Relaxed structures from a DFT study of these cases:
- an O vacancy with added N near the interface of amorphous HfO2 on amorphous In2O3
- an O vacancy near the interface of amorphous HfO2 on amorphous In2O3

They can include metastable forms and reference structures, such as a clean host or a free molecule. Learned potentials proposed many of the starting structures, and made any amorphous part.

A periodic cell (Hf40In52NO157, charge +2, net moment 1 μB), relaxed in r2SCAN:
250
Lattice="11 0 0 0 11 0 0 0 26.2338" pbc="T T T"
O 9.527 7.092 0.249
Hf 7.716 8.083 0.205
Hf 5.634 5.393 0.312
O 5.833 9.418 0.262
O 0.001 4.533 0.373
In 1.832 5.636 0.511
O 3.931 6.363 0.473
O 1.032 0.79 0.588
In 9.822 0.2 0.677
O 7.705 0.864 0.772
O 2.703 3.636 0.994
O 2.774 9.635 1.121
In 4.281 8.22 1.34
In 5.698 0.302 1.403
In 0.732 2.881 1.423
O 3.754 1.234 1.6
O 6.511 7.089 1.574
O 8.662 9.32 1.625
O 9.87 1.977 1.931
In 10.748 8.276 1.867
O 1.541 7.176 2.012
In 7.881 2.845 2.064
O 5.587 4.547 2.1
In 2.092 0.121 2.462
O 6.07 1.97 2.664
In 4.176 3.035 2.695
O 0.942 4.692 2.888
O 0.197 10.116 3.031
O 8.172 4.679 3.159
O 5.597 10.15 3.24
O 1.317 1.921 3.309
In 7.5 9.246 3.305
In 6.317 6.009 3.446
O 4.304 7.433 3.351
In 10.113 5.338 3.598
In 2.362 6.401 3.733
O 10.025 7.442 3.698
In 10.244 1.478 3.984
O 8.209 2.002 4.114
O 3.481 4.508 4.131
O 7.125 7.624 4.428
O 2.652 10.559 4.517
In 6.3 0.948 4.618
In 1.575 3.578 4.635
O 4.305 2.008 4.661
In 4.229 9.041 4.799
O 10.398 3.455 4.891
O 7.89 10.449 4.939
In 0.758 9.563 5.01
O 2.235 8.03 5.179
In 8.121 3.726 5.34
O 6.312 5.082 5.402
O 1.279 5.588 5.509
In 8.888 7.563 5.576
O 10.705 0.461 5.715
O 9.18 5.543 5.667
In 4.746 3.721 5.826
O 5.07 10.691 6.138
In 3.184 0.87 6.157
O 6.654 2.451 6.236
O 1.823 2.574 6.442
O 10.329 8.873 6.449
O 4.567 7.937 6.622
In 8.971 10.55 6.678
In 10.764 4.859 6.848
In 2.595 6.742 6.905
O 7.549 7.926 7.142
O 4.103 5.217 7.204
In 5.949 6.368 7.19
O 4.19 2.353 7.489
In 0.313 1.63 7.571
O 9.787 3.16 7.666
O 1.867 10.939 7.656
In 5.661 9.41 7.85
In 6.022 1.474 7.969
O 1.482 5.038 8.114
O 7.384 10.819 8.086
O 10.093 0.133 8.411
O 1.556 7.731 8.403
In 2.933 3.661 8.529
O 9.808 6.024 8.465
O 7.183 5.195 8.616
In 0.42 9.427 8.559
O 4.69 10.987 9.039
In 8.177 7.272 9.054
O 5.918 7.738 9.087
O 1.502 2.2 9.392
In 9.008 4.027 9.425
In 0.61 6.229 9.557
O 9.624 8.819 9.622
In 2.687 0.406 9.654
O 6.487 2.341 9.777
In 8.61 10.901 9.99
O 4.019 4.344 10.11
In 6.046 4.401 10.204
O 1.384 9.99 10.441
O 9.403 1.925 10.632
O 10.685 4.61 10.571
O 6.663 10.052 10.883
In 5.518 0.842 10.979
In 0.405 2.741 11.173
O 3.587 7.448 11.245
O 7.924 7.386 11.16
In 5.677 8.036 11.151
O 7.914 4.329 11.292
O 3.543 1.174 11.442
O 0.602 7.109 11.424
O 5.772 5.913 11.698
In 9.765 8.262 11.722
In 3.703 5.436 11.937
In 2.037 8.631 11.879
O 1.937 4.255 12.028
O 9.068 10.273 11.987
In 8.324 2.613 12.418
O 6.782 1.215 12.552
In 7.673 5.944 12.708
In 0.193 5.409 12.761
O 0.938 1.486 12.853
O 10.26 3.579 13.031
In 2.966 2.45 13.079
O 4.592 3.715 13.097
O 5.84 8.678 13.191
In 7.216 10.258 13.172
O 9.541 6.793 13.322
O 0.218 9.034 13.258
In 10.443 10.967 13.338
O 3.148 9.133 13.568
O 9.187 1.497 14.055
O 3.989 6.137 14.122
O 7.259 3.57 14.193
O 6.717 6.131 14.546
O 1.601 3.78 14.568
O 0.809 6.436 14.57
O 3.558 1.157 14.717
Hf 0.086 2.579 14.703
Hf 4.546 8.133 14.702
O 8.751 9.303 14.65
Hf 5.447 4.41 14.751
In 2.24 10.501 14.797
Hf 10.466 7.991 15.031
O 6.786 0.332 15.164
O 0.419 0.476 15.198
Hf 2.417 5.564 15.438
Hf 7.867 2.21 15.596
O 9.679 3.571 15.723
O 1.177 8.869 15.725
O 3.7 3.987 15.886
O 6.191 8.495 15.87
O 3.814 9.805 16.121
Hf 4.893 0.644 16.23
O 9.235 6.538 16.21
O 5.868 2.61 16.275
O 3.302 7.236 16.274
Hf 7.161 6.871 16.424
Hf 8 10.056 16.44
O 8.999 0.84 16.628
O 5.733 5.424 16.686
O 0.886 2.229 16.864
O 10.044 9.479 16.897
Hf 10.909 0.497 17.302
Hf 9.358 4.748 17.265
O 1.687 5.016 17.29
Hf 2.629 3.137 17.396
Hf 2.262 8.54 17.376
O 8.011 3.236 17.487
O 6.202 10.725 17.538
O 3.591 1.199 17.75
O 7.88 8.386 17.759
Hf 6.218 4.019 17.974
O 0.562 7.498 18.038
O 1.507 10.479 18.049
O 7.651 5.635 18.23
O 4.341 3.58 18.502
O 10.551 4.511 18.797
N 3.177 6.577 18.849
Hf 9.881 8.6 18.79
O 8.521 10.42 18.804
Hf 6.633 9.656 19.139
O 10.498 1.388 19.166
Hf 1.109 5.852 19.215
O 3.203 9.027 19.204
Hf 3.044 0.034 19.443
O 5.91 7.811 19.37
O 2.03 3.358 19.456
O 9.079 7.147 19.893
O 3.076 5.8 20.014
O 4.994 10.548 20.025
O 6.159 4.381 20.071
Hf 0.151 3.019 20.224
Hf 7.185 6.329 20.208
O 10.457 9.809 20.28
Hf 9.031 0.539 20.453
Hf 4.073 3.514 20.485
Hf 4.109 7.621 20.471
O 7.226 1.698 20.593
O 0.55 7.375 20.574
O 3.692 1.576 20.764
O 7.27 10.172 21.061
O 0.319 4.888 21.163
O 1.895 10.736 21.175
O 9.519 2.461 21.348
O 8.465 5.068 21.282
O 5.501 6.582 21.463
Hf 5.695 0.683 21.615
Hf 0.875 9.037 21.697
Hf 7.452 3.418 21.806
Hf 9.92 6.488 21.831
O 1.056 2.418 21.999
O 3.167 4.483 21.972
O 7.822 7.519 21.993
O 2.84 8.03 21.98
O 5.38 2.757 22.129
O 9.354 0.076 22.397
O 10.042 8.469 22.62
O 4.236 10.877 22.751
Hf 2.453 1.006 22.857
Hf 8.072 9.485 22.88
Hf 1.319 4.395 23.038
O 6.457 4.722 23.159
O 0.701 6.43 23.155
Hf 10.208 1.741 23.337
Hf 6.483 6.744 23.362
O 6.779 0.261 23.499
O 8.18 2.71 23.52
Hf 4.449 4.316 23.593
O 6.165 8.778 23.61
O 2.976 2.744 23.849
O 1.198 9.007 23.779
O 0.8 0.566 23.863
O 9.268 6.236 23.878
O 4.551 6.368 23.881
O 10.726 3.63 23.988
Hf 2.643 7.271 23.968
O 2.512 5.18 24.488
Hf 5.028 10.238 24.545
Hf 10.49 7.835 24.67
O 8.594 8.951 24.786
O 3.134 0.359 24.886
O 3.543 8.836 24.932
O 9.343 1.096 25.065
Hf 7.412 1.753 25.137
In 9.391 4.739 25.344
O 6.916 6.49 25.37
O 4.995 3.802 25.478
O 5.482 1.063 25.582
O 1.296 7.333 25.572
Hf 1.777 10.029 25.57
In 3.53 2.185 25.889
O 7.801 3.604 26.206
O 10.867 9.448 26.22

A periodic cell (Hf40In52NO157, charge +4, net moment 1 μB), relaxed in r2SCAN:
250
Lattice="11 0 0 0 11 0 0 0 26.2338" pbc="T T T"
Hf 5.347 5.569 0.129
O 3.572 6.476 0.278
O 9.516 7.179 0.325
Hf 7.586 8.101 0.28
O 0.96 0.78 0.51
O 10.801 4.496 0.466
In 9.752 0.136 0.728
O 7.669 0.825 0.78
In 1.606 5.615 0.823
O 2.579 3.653 0.883
O 2.757 9.793 1.073
In 5.632 0.336 1.342
In 0.657 2.778 1.268
O 3.708 1.32 1.509
O 6.059 7.306 1.465
In 3.86 8.133 1.512
O 8.611 9.319 1.655
O 9.814 1.937 1.91
O 5.356 4.7 1.936
In 10.707 8.324 1.869
In 7.847 2.862 2.006
O 1.67 7.431 2.086
In 2.071 0.197 2.459
O 6.01 2.049 2.589
In 4.119 3.099 2.636
O 0.945 4.93 2.848
O 0.137 10.192 2.971
O 8.046 4.74 3.054
O 1.27 2.015 3.206
O 5.49 10.225 3.182
In 6.138 6.073 3.349
In 7.386 9.365 3.309
In 9.997 5.349 3.505
O 4.209 7.436 3.5
O 10.149 7.442 3.722
In 2.23 6.493 3.873
In 10.184 1.54 3.964
O 8.142 2.083 4.084
O 3.416 4.542 4.1
O 7.212 7.595 4.225
O 2.567 10.613 4.489
In 6.213 1.036 4.579
O 4.241 2.047 4.614
In 1.526 3.629 4.577
O 10.375 3.538 4.745
In 4.123 9.105 4.872
O 7.777 10.537 4.94
In 0.666 9.619 4.981
In 7.993 3.814 5.272
O 6.21 5.151 5.322
O 2.147 8.119 5.29
In 8.863 7.576 5.517
O 9.127 5.549 5.631
O 1.276 5.599 5.57
O 10.635 0.507 5.679
In 4.658 3.771 5.797
In 3.118 0.924 6.14
O 4.987 10.726 6.122
O 6.57 2.522 6.208
O 1.746 2.598 6.377
O 10.246 8.92 6.416
O 4.522 7.972 6.658
In 8.906 10.594 6.66
In 10.721 4.896 6.836
In 2.57 6.783 6.983
O 7.507 7.922 7.071
O 4.077 5.25 7.221
In 5.918 6.392 7.176
O 4.125 2.391 7.466
In 0.281 1.662 7.57
O 9.777 3.194 7.651
O 1.819 10.98 7.652
In 5.614 9.455 7.858
In 5.972 1.528 7.95
O 1.45 5.068 8.136
O 7.329 10.858 8.069
O 10.044 0.168 8.388
In 2.909 3.703 8.547
O 9.777 6.043 8.456
O 1.514 7.774 8.452
O 7.157 5.217 8.601
In 0.383 9.474 8.553
O 4.659 0.031 9.037
In 8.153 7.31 9.014
O 5.93 7.78 9.076
O 1.483 2.233 9.391
In 8.991 4.051 9.42
In 0.563 6.254 9.569
O 9.595 8.849 9.605
In 2.661 0.439 9.655
O 6.472 2.362 9.765
In 8.583 10.926 9.981
O 4.005 4.343 10.134
In 6.033 4.423 10.197
O 1.348 10.033 10.45
O 9.399 1.94 10.643
O 10.658 4.637 10.592
O 6.651 10.075 10.884
In 5.509 0.868 10.976
O 7.927 7.402 11.14
In 5.678 8.053 11.143
In 0.399 2.774 11.174
O 3.589 7.462 11.23
O 7.898 4.334 11.296
O 0.598 7.128 11.44
O 3.533 1.177 11.454
O 5.764 5.936 11.693
In 9.762 8.282 11.708
In 2.041 8.65 11.845
In 3.697 5.456 11.943
O 9.064 10.288 11.982
O 1.932 4.266 12.074
In 8.32 2.622 12.425
O 6.769 1.229 12.565
In 7.677 5.97 12.679
In 0.197 5.433 12.786
O 0.952 1.517 12.858
In 2.982 2.458 13.078
O 10.266 3.594 13.054
O 4.597 3.731 13.098
O 5.856 8.677 13.199
In 7.218 10.27 13.161
O 9.548 6.81 13.325
O 0.222 9.059 13.257
In 10.467 10.997 13.295
O 3.162 9.118 13.551
O 9.195 1.489 14.056
O 3.975 6.152 14.146
O 7.274 3.539 14.226
O 6.718 6.118 14.521
O 0.823 6.43 14.622
O 8.738 9.28 14.65
O 3.567 1.17 14.741
Hf 0.098 2.597 14.697
O 1.603 3.806 14.65
Hf 5.475 4.384 14.749
Hf 4.567 8.129 14.691
In 2.259 10.507 14.742
Hf 10.476 8.002 15.012
O 6.8 0.304 15.198
O 0.449 0.49 15.194
Hf 2.454 5.576 15.478
Hf 7.892 2.17 15.609
O 9.693 3.552 15.748
O 1.196 8.878 15.703
O 3.727 3.972 15.908
O 6.209 8.473 15.883
O 3.814 9.792 16.109
O 9.249 6.517 16.227
Hf 4.896 0.636 16.254
O 5.895 2.572 16.299
Hf 7.18 6.833 16.395
O 3.381 7.212 16.366
Hf 8.012 10.012 16.426
O 9.038 0.786 16.628
O 5.789 5.367 16.669
O 0.926 2.221 16.927
O 10.059 9.385 16.874
Hf 10.956 0.46 17.263
Hf 9.364 4.734 17.277
Hf 2.314 8.584 17.328
Hf 2.678 3.12 17.415
O 1.88 5.099 17.432
O 8.054 3.187 17.519
O 6.178 10.696 17.588
O 3.606 1.127 17.803
O 7.851 8.337 17.79
Hf 6.271 3.969 17.973
O 0.684 7.45 18.139
O 1.53 10.439 18.088
O 7.654 5.609 18.246
O 4.416 3.463 18.514
O 10.607 4.48 18.773
Hf 9.922 8.546 18.783
O 8.596 10.364 18.775
O 4.197 6.105 18.863
Hf 6.706 9.594 19.116
O 10.568 1.315 19.156
O 3.236 8.812 19.194
Hf 1.105 5.785 19.281
O 2.099 3.497 19.486
Hf 3.089 10.826 19.457
N 3.427 6.504 19.616
O 6.006 7.826 19.687
O 9.187 7.04 19.862
O 6.219 4.311 20.093
Hf 0.208 2.947 20.184
Hf 7.219 6.258 20.245
O 5.018 10.252 20.245
O 10.498 9.695 20.315
Hf 9.113 0.471 20.421
Hf 4.173 3.354 20.477
O 7.278 1.622 20.573
O 3.747 1.436 20.74
O 0.674 7.273 20.71
O 7.376 10.137 21.016
O 0.349 4.827 21.136
O 1.966 10.594 21.18
O 9.579 2.406 21.323
O 8.543 4.998 21.277
Hf 4.734 8.237 21.404
Hf 5.8 0.613 21.655
O 3.272 4.569 21.739
O 5.571 6.464 21.676
Hf 7.543 3.349 21.783
Hf 0.955 8.922 21.793
O 1.115 2.342 21.922
Hf 9.956 6.433 21.851
O 7.924 7.466 21.957
O 5.46 2.695 22.132
O 2.95 7.941 22.233
O 9.42 0.014 22.374
O 10.087 8.431 22.692
O 4.258 10.8 22.706
Hf 2.531 0.981 22.787
Hf 8.156 9.44 22.794
Hf 1.389 4.352 22.961
O 5.886 8.7 23.085
O 6.621 4.683 23.174
O 0.58 6.29 23.246
Hf 10.251 1.665 23.338
O 6.816 0.129 23.469
O 8.262 2.612 23.5
Hf 4.545 4.397 23.461
Hf 6.812 6.645 23.524
O 3.044 2.771 23.672
O 0.871 0.468 23.807
O 9.111 6.141 23.866
O 1.221 8.855 23.903
O 10.847 3.532 23.995
O 2.686 5.162 24.242
O 4.84 6.337 24.22
Hf 2.696 7.212 24.261
O 8.242 8.615 24.631
Hf 5.013 10.228 24.562
Hf 10.458 7.722 24.744
O 3.175 0.41 24.819
O 9.373 0.937 25.03
O 3.546 8.884 25.042
Hf 7.45 1.656 25.127
In 9.35 4.587 25.25
O 4.975 3.839 25.371
O 5.478 1.103 25.499
Hf 1.716 10.163 25.505
O 7.055 6.326 25.56
O 1.16 7.083 25.641
In 3.569 2.277 25.785
O 7.867 3.417 26.133
O 10.813 9.437 26.125
O 6.061 9.551 26.223

A periodic cell (Hf40In52NO157, charge +3, net moment 2 μB), relaxed in r2SCAN:
250
Lattice="11 0 0 0 11 0 0 0 26.2338" pbc="T T T"
O 5.988 9.529 0.012
Hf 5.345 5.559 0.144
O 3.589 6.467 0.337
O 9.49 7.188 0.308
Hf 7.572 8.106 0.264
O 0.951 0.786 0.519
O 10.795 4.514 0.465
In 9.74 0.154 0.711
O 7.658 0.827 0.764
In 1.609 5.63 0.795
O 2.579 3.655 0.902
O 2.74 9.783 1.073
In 5.626 0.326 1.329
In 0.65 2.794 1.271
O 3.703 1.311 1.52
O 6.093 7.293 1.491
In 3.899 8.16 1.494
O 8.596 9.327 1.647
O 9.805 1.948 1.905
O 5.383 4.683 1.948
In 10.691 8.331 1.858
In 7.835 2.865 2
O 1.637 7.43 2.082
In 2.058 0.194 2.454
O 6.007 2.035 2.587
In 4.119 3.096 2.636
O 0.946 4.921 2.845
O 0.126 10.194 2.983
O 8.049 4.737 3.063
O 1.262 2.012 3.208
O 5.487 10.216 3.18
In 7.382 9.348 3.305
In 6.147 6.066 3.357
In 10.002 5.348 3.501
O 4.203 7.44 3.486
O 10.109 7.444 3.707
In 2.233 6.493 3.853
In 10.181 1.531 3.956
O 8.14 2.077 4.079
O 3.419 4.54 4.102
O 7.175 7.604 4.266
O 2.569 10.61 4.487
In 6.217 1.027 4.573
O 4.246 2.044 4.615
In 1.525 3.627 4.573
O 10.37 3.532 4.744
In 4.13 9.1 4.866
O 7.784 10.528 4.933
In 0.671 9.618 4.983
In 8.004 3.805 5.272
O 6.217 5.142 5.329
O 2.151 8.114 5.285
In 8.857 7.574 5.519
O 9.13 5.548 5.632
O 1.274 5.6 5.56
O 10.635 0.507 5.68
In 4.662 3.765 5.798
In 3.123 0.92 6.137
O 4.992 10.721 6.12
O 6.575 2.513 6.206
O 1.749 2.59 6.368
O 10.249 8.914 6.412
O 4.529 7.967 6.657
In 8.911 10.588 6.657
In 10.725 4.896 6.835
In 2.574 6.775 6.973
O 7.514 7.921 7.086
O 4.081 5.246 7.219
In 5.925 6.386 7.182
O 4.128 2.386 7.468
In 0.287 1.656 7.568
O 9.781 3.188 7.641
O 1.826 10.973 7.65
In 5.976 1.519 7.948
In 5.626 9.445 7.86
O 1.458 5.059 8.13
O 7.337 10.852 8.065
O 10.054 0.156 8.389
O 1.517 7.763 8.444
O 9.788 6.04 8.454
In 2.919 3.7 8.558
O 7.166 5.212 8.6
In 0.392 9.464 8.561
O 4.67 0.022 9.033
In 8.163 7.3 9.026
O 5.935 7.771 9.084
O 1.491 2.225 9.387
In 9.001 4.036 9.417
In 0.575 6.243 9.573
O 9.607 8.838 9.615
In 2.672 0.432 9.654
O 6.477 2.359 9.758
In 8.596 10.915 9.987
O 4.021 4.352 10.132
In 6.048 4.42 10.203
O 1.372 10.015 10.449
O 9.409 1.937 10.628
O 10.666 4.625 10.579
O 6.668 10.069 10.878
In 5.524 0.862 10.977
In 0.411 2.77 11.179
O 3.603 7.449 11.229
O 7.938 7.387 11.15
In 5.692 8.04 11.155
O 7.913 4.33 11.287
O 3.548 1.183 11.44
O 0.61 7.12 11.44
O 5.781 5.923 11.708
In 9.773 8.267 11.728
In 2.058 8.637 11.859
O 1.942 4.267 12.045
In 3.713 5.446 11.96
O 9.086 10.277 11.984
In 8.343 2.621 12.42
O 6.796 1.223 12.552
In 7.695 5.95 12.701
O 0.958 1.505 12.85
In 0.219 5.426 12.8
O 10.284 3.59 13.049
In 2.986 2.444 13.085
O 4.605 3.713 13.107
O 5.872 8.675 13.2
In 7.237 10.265 13.168
O 9.565 6.798 13.332
O 0.256 9.046 13.277
In 10.478 10.976 13.317
O 3.181 9.09 13.561
O 9.219 1.491 14.046
O 7.307 3.56 14.201
O 3.994 6.134 14.152
O 6.729 6.117 14.537
O 1.63 3.794 14.605
O 0.84 6.424 14.628
O 8.783 9.295 14.641
O 3.584 1.129 14.709
Hf 0.124 2.586 14.702
Hf 4.589 8.112 14.709
Hf 5.486 4.373 14.758
In 2.274 10.464 14.776
Hf 10.516 8.004 15.047
O 6.826 0.299 15.177
O 0.468 0.472 15.194
Hf 2.463 5.563 15.499
Hf 7.909 2.174 15.589
O 9.72 3.549 15.748
O 1.243 8.851 15.756
O 3.732 3.96 15.926
O 6.245 8.476 15.876
O 3.861 9.763 16.105
Hf 4.904 0.627 16.236
O 5.909 2.582 16.23
O 9.267 6.518 16.235
Hf 7.195 6.831 16.416
O 3.404 7.192 16.377
Hf 8.037 10.018 16.42
O 9.059 0.797 16.612
O 5.782 5.372 16.674
O 0.959 2.207 16.902
O 10.075 9.39 16.871
Hf 10.973 0.46 17.272
Hf 9.379 4.729 17.283
Hf 2.693 3.114 17.445
O 1.832 5.063 17.4
Hf 2.376 8.551 17.404
O 8.047 3.191 17.495
O 6.208 10.723 17.573
O 3.573 1.066 17.741
O 7.876 8.354 17.783
Hf 6.265 3.96 17.963
O 0.69 7.482 18.134
O 1.515 10.417 18.11
O 7.663 5.611 18.241
O 4.498 3.229 18.494
O 10.611 4.464 18.776
Hf 9.938 8.566 18.796
O 8.612 10.389 18.759
Hf 6.716 9.617 19.105
O 10.578 1.345 19.15
O 3.287 8.905 19.25
O 4.172 5.628 19.338
Hf 1.122 5.836 19.29
O 2.124 3.465 19.483
Hf 3.085 10.893 19.461
N 3.199 6.311 19.614
O 5.987 7.838 19.608
O 9.143 7.085 19.861
O 6.271 4.284 20.085
Hf 0.219 2.98 20.182
Hf 7.186 6.276 20.227
O 5.037 10.303 20.237
O 10.483 9.745 20.324
Hf 9.112 0.501 20.417
Hf 4.206 3.449 20.458
O 7.283 1.645 20.584
O 3.773 1.497 20.732
O 0.595 7.336 20.689
O 7.39 10.161 20.992
O 0.354 4.862 21.138
O 1.946 10.648 21.191
O 9.583 2.432 21.321
O 8.537 5.029 21.266
Hf 4.643 8.23 21.258
Hf 5.779 0.655 21.64
O 5.535 6.499 21.628
Hf 7.537 3.381 21.773
O 3.24 4.524 21.828
Hf 9.932 6.466 21.837
Hf 0.921 8.974 21.784
O 1.102 2.379 21.949
O 7.891 7.484 21.95
O 5.457 2.735 22.14
O 2.894 7.971 22.193
O 9.405 0.043 22.375
O 10.054 8.46 22.694
O 4.242 10.877 22.713
Hf 2.513 1.018 22.795
Hf 8.127 9.468 22.774
Hf 1.377 4.376 22.972
O 5.808 8.732 23.009
O 6.589 4.73 23.152
O 0.589 6.335 23.234
Hf 10.243 1.694 23.33
O 6.806 0.14 23.466
O 8.246 2.644 23.502
Hf 4.519 4.386 23.487
Hf 6.733 6.699 23.491
O 3.028 2.77 23.739
O 0.856 0.495 23.82
O 9.117 6.17 23.866
O 1.19 8.887 23.888
O 10.822 3.559 24.003
O 4.779 6.351 24.194
Hf 2.661 7.222 24.197
O 2.641 5.168 24.302
Hf 4.985 10.219 24.528
O 8.177 8.636 24.615
Hf 10.444 7.731 24.728
O 3.159 0.394 24.834
O 9.358 0.961 25.023
O 3.516 8.873 25.018
Hf 7.434 1.668 25.11
In 9.333 4.606 25.243
O 4.974 3.837 25.397
O 5.466 1.097 25.492
O 7.007 6.356 25.529
Hf 1.701 10.155 25.499
O 1.157 7.122 25.632
In 3.558 2.264 25.8
O 7.854 3.433 26.135
O 10.787 9.45 26.125

A periodic cell (Hf40In52NO157, charge +4, net moment 1 μB), relaxed in r2SCAN:
250
Lattice="11 0 0 0 11 0 0 0 26.2338" pbc="T T T"
Hf 5.55 5.441 0.294
O 9.506 7.127 0.298
Hf 7.7 8.08 0.253
O 5.8 9.433 0.253
O 10.96 4.506 0.365
O 3.844 6.399 0.457
O 0.995 0.799 0.577
In 1.755 5.64 0.625
In 9.783 0.203 0.692
O 7.683 0.863 0.757
O 2.68 3.653 0.969
O 2.745 9.677 1.115
In 5.676 0.324 1.4
In 0.713 2.861 1.395
In 4.23 8.244 1.352
O 3.737 1.266 1.581
O 6.433 7.115 1.567
O 8.633 9.347 1.65
O 9.844 1.982 1.934
In 10.723 8.317 1.896
O 1.535 7.253 2.043
In 7.868 2.872 2.062
O 5.548 4.576 2.071
In 2.083 0.148 2.469
O 6.058 1.995 2.655
In 4.161 3.056 2.691
O 0.94 4.747 2.856
O 0.172 10.159 3.04
O 8.144 4.708 3.161
O 5.566 10.181 3.243
O 1.302 1.953 3.293
In 7.465 9.285 3.328
In 6.27 6.035 3.438
O 4.279 7.456 3.362
In 10.094 5.355 3.591
O 10.03 7.457 3.722
In 2.341 6.442 3.759
In 10.227 1.502 3.984
O 8.193 2.034 4.12
O 3.469 4.533 4.13
O 7.119 7.635 4.416
O 2.634 10.583 4.514
In 6.281 0.982 4.617
In 1.567 3.604 4.618
O 4.29 2.031 4.66
In 4.208 9.068 4.805
O 10.396 3.492 4.875
In 0.742 9.588 5.015
O 7.859 10.482 4.957
O 2.219 8.062 5.208
In 8.081 3.765 5.321
O 6.276 5.107 5.392
O 1.274 5.604 5.514
In 8.876 7.58 5.573
O 10.69 0.488 5.717
O 9.159 5.557 5.692
In 4.718 3.74 5.835
In 3.169 0.893 6.149
O 5.054 10.713 6.144
O 6.63 2.484 6.24
O 1.811 2.598 6.435
O 10.312 8.896 6.459
O 4.559 7.944 6.618
In 8.961 10.58 6.678
In 10.756 4.854 6.839
In 2.592 6.756 6.915
O 7.536 7.935 7.142
O 4.097 5.223 7.246
In 5.94 6.378 7.179
O 4.17 2.363 7.507
In 0.312 1.64 7.567
O 1.856 10.947 7.645
O 9.802 3.17 7.7
In 5.659 9.418 7.83
In 6.011 1.488 7.963
O 1.471 5.046 8.111
O 7.377 10.836 8.098
O 10.091 0.146 8.416
O 1.549 7.742 8.415
In 2.92 3.674 8.541
O 9.784 6.002 8.519
In 0.402 9.433 8.537
O 7.15 5.204 8.626
O 4.695 10.985 9.043
In 8.15 7.277 9.054
O 5.909 7.755 9.087
O 1.507 2.19 9.418
In 9.017 4.067 9.436
In 2.689 0.386 9.628
In 0.609 6.237 9.55
O 9.605 8.823 9.614
O 6.449 2.36 9.788
In 8.607 10.884 9.975
O 3.942 4.31 10.21
In 6.006 4.406 10.198
O 1.369 9.99 10.431
O 9.361 1.909 10.642
O 10.774 4.566 10.593
O 6.659 10.043 10.908
In 5.528 0.829 10.964
In 5.666 8.048 11.139
In 0.34 2.636 11.164
O 3.58 7.434 11.244
O 7.912 7.386 11.169
O 7.917 4.348 11.293
O 3.55 1.109 11.441
O 0.581 7.089 11.43
O 5.768 5.917 11.695
In 9.749 8.271 11.702
In 2.026 8.623 11.85
In 3.736 5.467 12.014
O 9.054 10.279 11.986
O 1.924 4.278 12.213
In 8.288 2.614 12.408
O 6.748 1.216 12.588
In 7.631 5.96 12.729
O 0.955 1.45 12.844
In 0.086 5.431 12.755
O 10.264 3.557 13.019
In 3.055 2.34 13.064
O 4.591 3.708 13.125
O 5.857 8.644 13.203
O 0.209 9.006 13.233
In 7.205 10.249 13.163
O 9.504 6.81 13.336
In 10.424 10.928 13.355
O 3.161 9.089 13.545
O 9.216 1.506 14.045
O 7.287 3.583 14.195
O 3.966 6.13 14.154
O 1.69 3.768 14.36
O 6.67 6.122 14.579
O 0.764 6.358 14.621
O 8.776 9.324 14.645
O 3.598 1.097 14.701
Hf 0.1 2.563 14.662
Hf 4.569 8.114 14.7
In 2.244 10.483 14.721
Hf 5.459 4.359 14.791
Hf 10.441 7.965 15.022
O 6.801 0.303 15.2
O 0.437 0.476 15.184
Hf 2.424 5.571 15.481
Hf 7.875 2.182 15.572
O 1.165 8.858 15.646
O 9.731 3.564 15.712
O 3.64 3.94 15.908
O 6.197 8.494 15.891
O 3.796 9.767 16.093
Hf 4.891 0.613 16.247
O 5.866 2.59 16.215
O 9.194 6.528 16.201
O 3.332 7.194 16.341
Hf 8.034 10.039 16.442
Hf 7.124 6.849 16.474
O 9.023 0.83 16.616
O 5.713 5.357 16.713
O 0.958 2.258 16.803
O 10.075 9.463 16.901
Hf 9.35 4.743 17.241
Hf 10.931 0.509 17.274
Hf 2.261 8.583 17.278
O 8.022 3.207 17.447
O 1.792 5.069 17.376
Hf 2.674 3.118 17.477
O 6.166 10.718 17.615
O 3.531 1.078 17.73
O 7.91 8.381 17.751
Hf 6.256 3.963 17.993
O 0.629 7.463 18.038
O 1.466 10.446 18.08
O 7.655 5.606 18.245
O 4.485 3.222 18.507
O 10.564 4.497 18.753
Hf 9.945 8.599 18.827
O 8.569 10.406 18.783
O 10.531 1.398 19.131
O 3.162 8.888 19.117
Hf 6.706 9.584 19.115
O 4.062 5.57 19.278
Hf 1.054 5.845 19.251
O 5.919 7.762 19.289
Hf 3.038 10.926 19.433
O 2.087 3.48 19.479
N 3.183 6.347 19.626
O 9.027 7.193 19.894
O 6.202 4.331 20.095
Hf 0.173 3.006 20.211
Hf 7.145 6.323 20.238
O 10.462 9.831 20.319
O 4.923 10.155 20.254
Hf 9.05 0.53 20.443
Hf 4.186 3.428 20.485
O 7.226 1.662 20.589
O 0.488 7.408 20.557
O 3.799 1.46 20.669
Hf 4.282 8.115 20.697
O 7.309 10.153 21.031
O 0.317 4.904 21.107
O 1.917 10.694 21.156
O 9.54 2.455 21.324
O 8.493 5.054 21.256
O 5.477 6.729 21.472
Hf 5.735 0.619 21.656
Hf 0.85 9.028 21.748
Hf 7.47 3.408 21.788
O 3.22 4.541 21.839
O 1.104 2.407 21.931
Hf 9.888 6.495 21.852
O 7.833 7.489 22.02
O 2.809 8.074 22.033
O 5.395 2.707 22.14
O 9.341 0.085 22.397
O 10.017 8.476 22.652
Hf 2.465 1.009 22.846
O 4.222 10.881 22.771
Hf 8.077 9.486 22.885
Hf 1.355 4.404 22.969
O 6.432 4.772 23.048
O 0.712 6.434 23.095
Hf 10.203 1.736 23.34
Hf 6.47 6.773 23.399
O 6.781 0.272 23.475
O 8.194 2.751 23.528
Hf 4.435 4.353 23.544
O 6.099 8.818 23.509
O 0.802 0.559 23.83
O 2.986 2.766 23.772
O 1.158 8.991 23.836
O 10.771 3.627 23.928
O 9.279 6.223 23.903
O 4.55 6.395 23.915
Hf 2.605 7.257 24.02
O 2.533 5.165 24.405
Hf 4.995 10.232 24.576
Hf 10.458 7.834 24.717
O 8.516 8.925 24.79
O 3.118 0.404 24.885
O 3.5 8.862 24.951
O 9.341 1.099 25.056
Hf 7.404 1.768 25.142
In 9.392 4.669 25.291
O 5.001 3.831 25.427
O 6.897 6.496 25.384
O 5.473 1.078 25.561
O 1.231 7.233 25.578
Hf 1.744 10.092 25.576
In 3.547 2.234 25.86
O 7.811 3.578 26.196
O 10.841 9.456 26.221
